Relaxed structures from a DFT study of Rh(CF3C(O)CC(CF3)O) adsorbed on Rh(111)

They can include metastable forms and reference structures, such as a clean host or a free molecule. Learned potentials proposed many of the starting structures, and made any amorphous part.

A slab (C5F6O2Rh101), relaxed in rev-vdW-DF2 with the first 50 atoms held:
114
Lattice="13.4753 0 0 -6.7377 11.67 0 0 0 25" pbc="T T F"
Rh 0 1.556 6
Rh 2.695 1.556 6
Rh 5.39 1.556 6
Rh 8.085 1.556 6
Rh 10.78 1.556 6
Rh -1.347 3.89 6
Rh 1.348 3.89 6
Rh 4.043 3.89 6
Rh 6.738 3.89 6
Rh 9.433 3.89 6
Rh -2.695 6.224 6
Rh 0 6.224 6
Rh 2.695 6.224 6
Rh 5.39 6.224 6
Rh 8.085 6.224 6
Rh -4.043 8.558 6
Rh -1.347 8.558 6
Rh 1.348 8.558 6
Rh 4.043 8.558 6
Rh 6.738 8.558 6
Rh -5.39 10.892 6
Rh -2.695 10.892 6
Rh 0 10.892 6
Rh 2.695 10.892 6
Rh 5.39 10.892 6
Rh 1.348 0.778 8.2
Rh 4.043 0.778 8.2
Rh 6.738 0.778 8.2
Rh 9.433 0.778 8.2
Rh 12.128 0.778 8.2
Rh 0 3.112 8.2
Rh 2.695 3.112 8.2
Rh 5.39 3.112 8.2
Rh 8.085 3.112 8.2
Rh 10.78 3.112 8.2
Rh -1.347 5.446 8.2
Rh 1.348 5.446 8.2
Rh 4.043 5.446 8.2
Rh 6.738 5.446 8.2
Rh 9.433 5.446 8.2
Rh -2.695 7.78 8.2
Rh 0 7.78 8.2
Rh 2.695 7.78 8.2
Rh 5.39 7.78 8.2
Rh 8.085 7.78 8.2
Rh -4.043 10.114 8.2
Rh -1.347 10.114 8.2
Rh 1.348 10.114 8.2
Rh 4.043 10.114 8.2
Rh 6.738 10.114 8.2
Rh 0.013 4.657 10.346
Rh 5.388 0.001 10.354
Rh -1.346 2.334 10.358
Rh 1.35 2.338 10.359
Rh 4.043 2.348 10.377
Rh 6.736 2.335 10.356
Rh 9.434 2.334 10.356
Rh -2.692 4.669 10.359
Rh 2.699 4.683 10.393
Rh 5.381 4.673 10.373
Rh 8.08 4.669 10.357
Rh -1.333 6.994 10.378
Rh 1.354 6.994 10.365
Rh 4.039 7.001 10.389
Rh 6.728 6.998 10.368
Rh 9.432 7 10.364
Rh -2.689 9.328 10.367
Rh 0 9.329 10.36
Rh 2.708 9.328 10.355
Rh 5.373 9.323 10.374
Rh 8.076 9.328 10.364
Rh -4.042 11.668 10.355
Rh 1.349 11.666 10.359
Rh 4.043 11.668 10.358
Rh 6.734 11.662 10.361
Rh -0.003 1.546 12.53
Rh 2.687 1.531 12.523
Rh 5.399 1.542 12.52
Rh 8.091 1.559 12.528
Rh 10.781 1.564 12.525
Rh -1.346 3.889 12.53
Rh 1.324 3.869 12.533
Rh 6.763 3.879 12.519
Rh 9.432 3.884 12.525
Rh -2.704 6.221 12.539
Rh 8.082 6.215 12.529
Rh -4.04 8.555 12.53
Rh 6.753 8.562 12.525
Rh 1.338 8.66 12.479
Rh -5.384 10.891 12.528
Rh -2.696 10.888 12.529
Rh -0.012 10.903 12.526
Rh 2.708 10.903 12.523
Rh 5.394 10.904 12.531
Rh 4.036 3.852 12.584
Rh -0.056 6.18 12.569
Rh 5.395 6.231 12.609
Rh -1.338 8.545 12.56
Rh 2.705 6.219 12.709
Rh 4.039 8.58 12.681
C 4.168 6.406 14.265
Rh 1.139 7.335 14.47
O 4.116 4.038 14.618
C 3.955 7.797 14.769
C 4.199 5.217 15.079
F 6.294 8.242 15.223
O 2.757 8.023 15.337
F 4.89 9.921 15.41
C 5.019 8.578 15.577
C 4.416 5.237 16.613
F 5.644 5.735 16.891
F 4.909 8.355 16.9
F 4.347 4 17.128
F 3.491 5.997 17.234

A slab (C5F6O2Rh101), relaxed in rev-vdW-DF2 with the first 50 atoms held:
114
Lattice="13.4753 0 0 -6.7377 11.67 0 0 0 25" pbc="T T F"
Rh 0 1.556 6
Rh 2.695 1.556 6
Rh 5.39 1.556 6
Rh 8.085 1.556 6
Rh 10.78 1.556 6
Rh -1.347 3.89 6
Rh 1.348 3.89 6
Rh 4.043 3.89 6
Rh 6.738 3.89 6
Rh 9.433 3.89 6
Rh -2.695 6.224 6
Rh 0 6.224 6
Rh 2.695 6.224 6
Rh 5.39 6.224 6
Rh 8.085 6.224 6
Rh -4.043 8.558 6
Rh -1.347 8.558 6
Rh 1.348 8.558 6
Rh 4.043 8.558 6
Rh 6.738 8.558 6
Rh -5.39 10.892 6
Rh -2.695 10.892 6
Rh 0 10.892 6
Rh 2.695 10.892 6
Rh 5.39 10.892 6
Rh 1.348 0.778 8.2
Rh 4.043 0.778 8.2
Rh 6.738 0.778 8.2
Rh 9.433 0.778 8.2
Rh 12.128 0.778 8.2
Rh 0 3.112 8.2
Rh 2.695 3.112 8.2
Rh 5.39 3.112 8.2
Rh 8.085 3.112 8.2
Rh 10.78 3.112 8.2
Rh -1.347 5.446 8.2
Rh 1.348 5.446 8.2
Rh 4.043 5.446 8.2
Rh 6.738 5.446 8.2
Rh 9.433 5.446 8.2
Rh -2.695 7.78 8.2
Rh 0 7.78 8.2
Rh 2.695 7.78 8.2
Rh 5.39 7.78 8.2
Rh 8.085 7.78 8.2
Rh -4.043 10.114 8.2
Rh -1.347 10.114 8.2
Rh 1.348 10.114 8.2
Rh 4.043 10.114 8.2
Rh 6.738 10.114 8.2
Rh 2.708 9.331 10.349
Rh 0.008 0.001 10.356
Rh 2.7 0.012 10.383
Rh 5.391 -0.001 10.361
Rh 8.086 0 10.358
Rh 10.783 0.002 10.355
Rh -1.343 2.331 10.356
Rh 1.355 2.341 10.377
Rh 4.035 2.342 10.376
Rh 6.729 2.335 10.357
Rh 9.432 2.336 10.356
Rh 0.023 4.649 10.362
Rh -2.69 4.666 10.359
Rh 2.696 4.674 10.389
Rh 5.376 4.665 10.368
Rh 8.078 4.668 10.358
Rh -4.041 6.999 10.356
Rh -1.34 7.002 10.362
Rh 1.353 6.998 10.369
Rh 4.021 6.989 10.39
Rh 6.723 6.996 10.363
Rh -5.383 9.337 10.356
Rh -2.688 9.335 10.362
Rh 0.005 9.33 10.373
Rh 5.388 9.331 10.359
Rh -0.022 1.541 12.524
Rh 5.407 1.562 12.522
Rh 8.088 1.568 12.526
Rh 10.774 1.558 12.526
Rh -1.349 3.864 12.527
Rh 6.735 3.884 12.521
Rh 9.424 3.883 12.528
Rh -0.115 6.14 12.485
Rh -2.723 6.221 12.533
Rh 5.399 6.236 12.519
Rh 8.085 6.223 12.523
Rh -4.031 8.549 12.527
Rh 4.056 8.585 12.529
Rh 6.753 8.562 12.527
Rh 1.381 8.686 12.532
Rh -5.394 10.873 12.524
Rh -2.677 10.868 12.523
Rh -0.005 10.912 12.541
Rh 2.708 10.909 12.525
Rh 5.397 10.899 12.528
Rh 2.699 1.517 12.583
Rh 1.356 3.905 12.649
Rh 4.015 3.905 12.625
Rh -1.304 8.535 12.601
Rh 2.687 6.275 12.781
C 2.762 4.101 14.294
Rh 0.734 7.261 14.412
O 2.64 1.73 14.61
C 2.812 5.511 14.798
C 2.57 2.915 15.077
F 5.249 5.549 15.066
O 1.744 6.029 15.47
C 4.058 5.992 15.578
F 4.124 7.342 15.622
C 2.325 2.874 16.609
F 1.575 1.802 16.93
F 4.019 5.551 16.853
F 1.706 3.963 17.085
F 3.521 2.749 17.237

A slab (C5F6O2Rh101), relaxed in rev-vdW-DF2 with the first 50 atoms held:
114
Lattice="13.4753 0 0 -6.7377 11.67 0 0 0 25" pbc="T T F"
Rh 0 1.556 6
Rh 2.695 1.556 6
Rh 5.39 1.556 6
Rh 8.085 1.556 6
Rh 10.78 1.556 6
Rh -1.347 3.89 6
Rh 1.348 3.89 6
Rh 4.043 3.89 6
Rh 6.738 3.89 6
Rh 9.433 3.89 6
Rh -2.695 6.224 6
Rh 0 6.224 6
Rh 2.695 6.224 6
Rh 5.39 6.224 6
Rh 8.085 6.224 6
Rh -4.043 8.558 6
Rh -1.347 8.558 6
Rh 1.348 8.558 6
Rh 4.043 8.558 6
Rh 6.738 8.558 6
Rh -5.39 10.892 6
Rh -2.695 10.892 6
Rh 0 10.892 6
Rh 2.695 10.892 6
Rh 5.39 10.892 6
Rh 1.348 0.778 8.2
Rh 4.043 0.778 8.2
Rh 6.738 0.778 8.2
Rh 9.433 0.778 8.2
Rh 12.128 0.778 8.2
Rh 0 3.112 8.2
Rh 2.695 3.112 8.2
Rh 5.39 3.112 8.2
Rh 8.085 3.112 8.2
Rh 10.78 3.112 8.2
Rh -1.347 5.446 8.2
Rh 1.348 5.446 8.2
Rh 4.043 5.446 8.2
Rh 6.738 5.446 8.2
Rh 9.433 5.446 8.2
Rh -2.695 7.78 8.2
Rh 0 7.78 8.2
Rh 2.695 7.78 8.2
Rh 5.39 7.78 8.2
Rh 8.085 7.78 8.2
Rh -4.043 10.114 8.2
Rh -1.347 10.114 8.2
Rh 1.348 10.114 8.2
Rh 4.043 10.114 8.2
Rh 6.738 10.114 8.2
Rh 4.057 11.659 10.343
Rh 0.007 0.02 10.4
Rh 2.687 0.002 10.37
Rh 5.385 0.003 10.357
Rh 8.089 0.001 10.358
Rh -1.342 2.328 10.355
Rh 1.342 2.332 10.387
Rh 4.025 2.327 10.385
Rh 6.737 2.332 10.364
Rh 9.447 2.326 10.379
Rh 0.017 4.658 10.358
Rh 2.68 4.656 10.372
Rh 5.381 4.658 10.365
Rh 8.091 4.66 10.368
Rh 10.78 4.661 10.359
Rh -4.045 7.003 10.354
Rh -1.345 6.997 10.359
Rh 1.349 7 10.356
Rh 4.041 6.994 10.358
Rh 6.74 7.001 10.355
Rh -2.696 9.338 10.357
Rh 0.001 9.336 10.355
Rh 2.698 9.336 10.358
Rh 5.394 9.342 10.359
Rh -5.388 9.355 10.381
Rh 5.405 1.553 12.531
Rh 8.08 1.554 12.54
Rh 4.057 3.902 12.53
Rh 6.743 3.889 12.531
Rh -1.357 3.996 12.473
Rh -2.71 6.238 12.526
Rh 0.014 6.24 12.523
Rh 2.7 6.243 12.527
Rh 5.396 6.225 12.527
Rh 8.085 6.219 12.529
Rh -4.037 8.544 12.521
Rh 6.728 8.533 12.524
Rh -1.339 8.558 12.526
Rh 1.351 8.566 12.524
Rh 4.04 8.552 12.529
Rh -2.656 10.868 12.52
Rh 0.007 10.885 12.524
Rh 2.699 10.891 12.529
Rh 5.368 10.874 12.537
Rh 10.729 1.511 12.558
Rh 9.449 3.874 12.569
Rh -5.41 10.858 12.565
Rh 2.732 1.541 12.661
Rh -0.016 1.575 12.735
Rh 1.333 3.937 12.683
C 1.43 1.927 14.196
Rh 11.837 2.7 14.473
O -5.214 11.202 14.544
C 2.07 0.72 14.694
C 1.171 3.263 14.785
F 3.413 4.163 15.174
O -0.036 3.348 15.378
C 2.139 4.094 15.654
F -2.841 11.215 15.654
C 3.151 0.67 15.79
F 4 1.715 15.769
F 1.689 5.364 15.761
F 2.22 3.587 16.904
F 2.568 0.627 17.01

A slab (C5F6O2Rh101), relaxed in rev-vdW-DF2 with the first 50 atoms held:
114
Lattice="13.4753 0 0 -6.7377 11.67 0 0 0 25" pbc="T T F"
Rh 0 1.556 6
Rh 2.695 1.556 6
Rh 5.39 1.556 6
Rh 8.085 1.556 6
Rh 10.78 1.556 6
Rh -1.347 3.89 6
Rh 1.348 3.89 6
Rh 4.043 3.89 6
Rh 6.738 3.89 6
Rh 9.433 3.89 6
Rh -2.695 6.224 6
Rh 0 6.224 6
Rh 2.695 6.224 6
Rh 5.39 6.224 6
Rh 8.085 6.224 6
Rh -4.043 8.558 6
Rh -1.347 8.558 6
Rh 1.348 8.558 6
Rh 4.043 8.558 6
Rh 6.738 8.558 6
Rh -5.39 10.892 6
Rh -2.695 10.892 6
Rh 0 10.892 6
Rh 2.695 10.892 6
Rh 5.39 10.892 6
Rh 1.348 0.778 8.2
Rh 4.043 0.778 8.2
Rh 6.738 0.778 8.2
Rh 9.433 0.778 8.2
Rh 12.128 0.778 8.2
Rh 0 3.112 8.2
Rh 2.695 3.112 8.2
Rh 5.39 3.112 8.2
Rh 8.085 3.112 8.2
Rh 10.78 3.112 8.2
Rh -1.347 5.446 8.2
Rh 1.348 5.446 8.2
Rh 4.043 5.446 8.2
Rh 6.738 5.446 8.2
Rh 9.433 5.446 8.2
Rh -2.695 7.78 8.2
Rh 0 7.78 8.2
Rh 2.695 7.78 8.2
Rh 5.39 7.78 8.2
Rh 8.085 7.78 8.2
Rh -4.043 10.114 8.2
Rh -1.347 10.114 8.2
Rh 1.348 10.114 8.2
Rh 4.043 10.114 8.2
Rh 6.738 10.114 8.2
Rh 4.055 11.661 10.347
Rh 0.004 0.012 10.391
Rh 2.688 0.006 10.373
Rh 5.384 0.001 10.357
Rh 8.087 0.001 10.359
Rh -1.337 2.325 10.372
Rh 1.346 2.332 10.39
Rh 4.033 2.331 10.368
Rh 6.735 2.332 10.364
Rh 9.446 2.327 10.378
Rh 0.013 4.66 10.354
Rh 2.678 4.655 10.373
Rh 5.38 4.659 10.365
Rh 8.09 4.66 10.367
Rh 10.778 4.661 10.359
Rh -1.347 6.998 10.359
Rh 1.348 7 10.357
Rh 4.039 6.994 10.361
Rh 6.737 6.999 10.354
Rh 9.43 7.003 10.354
Rh -5.39 9.349 10.375
Rh -2.697 9.337 10.357
Rh 0 9.336 10.356
Rh 2.696 9.336 10.358
Rh 5.392 9.34 10.357
Rh 5.382 1.547 12.529
Rh 8.073 1.554 12.54
Rh 4.055 3.893 12.523
Rh 6.739 3.888 12.53
Rh -1.36 4.003 12.48
Rh -2.709 6.237 12.526
Rh 0.013 6.238 12.523
Rh 2.697 6.238 12.53
Rh 5.395 6.223 12.527
Rh 8.083 6.22 12.529
Rh -4.035 8.542 12.52
Rh 4.039 8.547 12.529
Rh 6.73 8.535 12.521
Rh -1.342 8.562 12.528
Rh 1.348 8.567 12.525
Rh -2.671 10.882 12.522
Rh -0.002 10.886 12.525
Rh 2.695 10.892 12.531
Rh 5.364 10.868 12.528
Rh 10.718 1.514 12.573
Rh 2.692 1.558 12.625
Rh 9.441 3.878 12.56
Rh -5.386 10.854 12.572
Rh -0.002 1.552 12.704
Rh 1.343 3.911 12.678
C 1.491 1.741 14.281
Rh -1.548 2.689 14.469
O -5.434 11.043 14.605
C 1.274 3.137 14.77
C 1.161 0.56 15.042
F 3.634 3.578 15.136
O 0.085 3.385 15.341
F 2.228 5.244 15.424
C 2.371 3.901 15.554
F 12.666 0.709 16.393
C 0.552 0.546 16.473
F 2.339 3.644 16.873
F -5.969 11.031 17.062
F 1.033 1.503 17.274

A slab (C5F6O2Rh101), relaxed in rev-vdW-DF2 with the first 50 atoms held:
114
Lattice="13.4753 0 0 -6.7377 11.67 0 0 0 25" pbc="T T F"
Rh 0 1.556 6
Rh 2.695 1.556 6
Rh 5.39 1.556 6
Rh 8.085 1.556 6
Rh 10.78 1.556 6
Rh -1.347 3.89 6
Rh 1.348 3.89 6
Rh 4.043 3.89 6
Rh 6.738 3.89 6
Rh 9.433 3.89 6
Rh -2.695 6.224 6
Rh 0 6.224 6
Rh 2.695 6.224 6
Rh 5.39 6.224 6
Rh 8.085 6.224 6
Rh -4.043 8.558 6
Rh -1.347 8.558 6
Rh 1.348 8.558 6
Rh 4.043 8.558 6
Rh 6.738 8.558 6
Rh -5.39 10.892 6
Rh -2.695 10.892 6
Rh 0 10.892 6
Rh 2.695 10.892 6
Rh 5.39 10.892 6
Rh 1.348 0.778 8.2
Rh 4.043 0.778 8.2
Rh 6.738 0.778 8.2
Rh 9.433 0.778 8.2
Rh 12.128 0.778 8.2
Rh 0 3.112 8.2
Rh 2.695 3.112 8.2
Rh 5.39 3.112 8.2
Rh 8.085 3.112 8.2
Rh 10.78 3.112 8.2
Rh -1.347 5.446 8.2
Rh 1.348 5.446 8.2
Rh 4.043 5.446 8.2
Rh 6.738 5.446 8.2
Rh 9.433 5.446 8.2
Rh -2.695 7.78 8.2
Rh 0 7.78 8.2
Rh 2.695 7.78 8.2
Rh 5.39 7.78 8.2
Rh 8.085 7.78 8.2
Rh -4.043 10.114 8.2
Rh -1.347 10.114 8.2
Rh 1.348 10.114 8.2
Rh 4.043 10.114 8.2
Rh 6.738 10.114 8.2
Rh 10.782 0.013 10.348
Rh 0.002 0 10.354
Rh 2.695 0.003 10.354
Rh 5.385 0.034 10.372
Rh 8.081 0.005 10.367
Rh 1.351 2.338 10.357
Rh 4.048 2.334 10.372
Rh 6.746 2.332 10.385
Rh 9.41 2.322 10.389
Rh 12.121 2.333 10.358
Rh 0.005 4.673 10.357
Rh 2.709 4.664 10.387
Rh 5.39 4.654 10.383
Rh 8.077 4.657 10.364
Rh 10.768 4.658 10.362
Rh -1.349 7.004 10.355
Rh 1.35 7.007 10.361
Rh 4.043 7.002 10.364
Rh 6.734 6.99 10.356
Rh 9.429 6.994 10.357
Rh -2.694 9.341 10.358
Rh 0.003 9.345 10.365
Rh 2.692 9.342 10.371
Rh 5.39 9.334 10.357
Rh 8.085 9.332 10.356
Rh 2.657 1.53 12.521
Rh 0.003 1.557 12.526
Rh 10.81 1.553 12.526
Rh -1.334 3.899 12.527
Rh 1.329 3.894 12.523
Rh 9.454 3.894 12.52
Rh -2.693 6.222 12.522
Rh 0.001 6.236 12.527
Rh 2.683 6.247 12.526
Rh 5.404 6.232 12.53
Rh 8.084 6.218 12.525
Rh -4.053 8.546 12.527
Rh -1.364 8.527 12.534
Rh 4.056 8.537 12.54
Rh 6.749 8.549 12.525
Rh -0.121 10.833 12.499
Rh -5.394 10.876 12.526
Rh -2.719 10.885 12.527
Rh 2.815 10.855 12.523
Rh 5.41 10.888 12.521
Rh 4.019 3.909 12.568
Rh 6.752 3.876 12.64
Rh 1.35 8.604 12.601
Rh 5.376 1.546 12.682
Rh 8.141 1.513 12.78
C 6.412 2.627 14.228
Rh 1.293 10.985 14.426
O 4.19 3.519 14.544
C 5.048 2.539 14.72
C 7.627 1.993 14.806
F 8.829 4.12 15.06
O 7.541 0.833 15.504
F 4.854 0.287 15.625
C 8.594 2.89 15.611
F 9.794 2.293 15.771
C 4.609 1.595 15.872
F 3.284 1.712 16.087
F 8.079 3.123 16.837
F 5.248 1.93 17.017
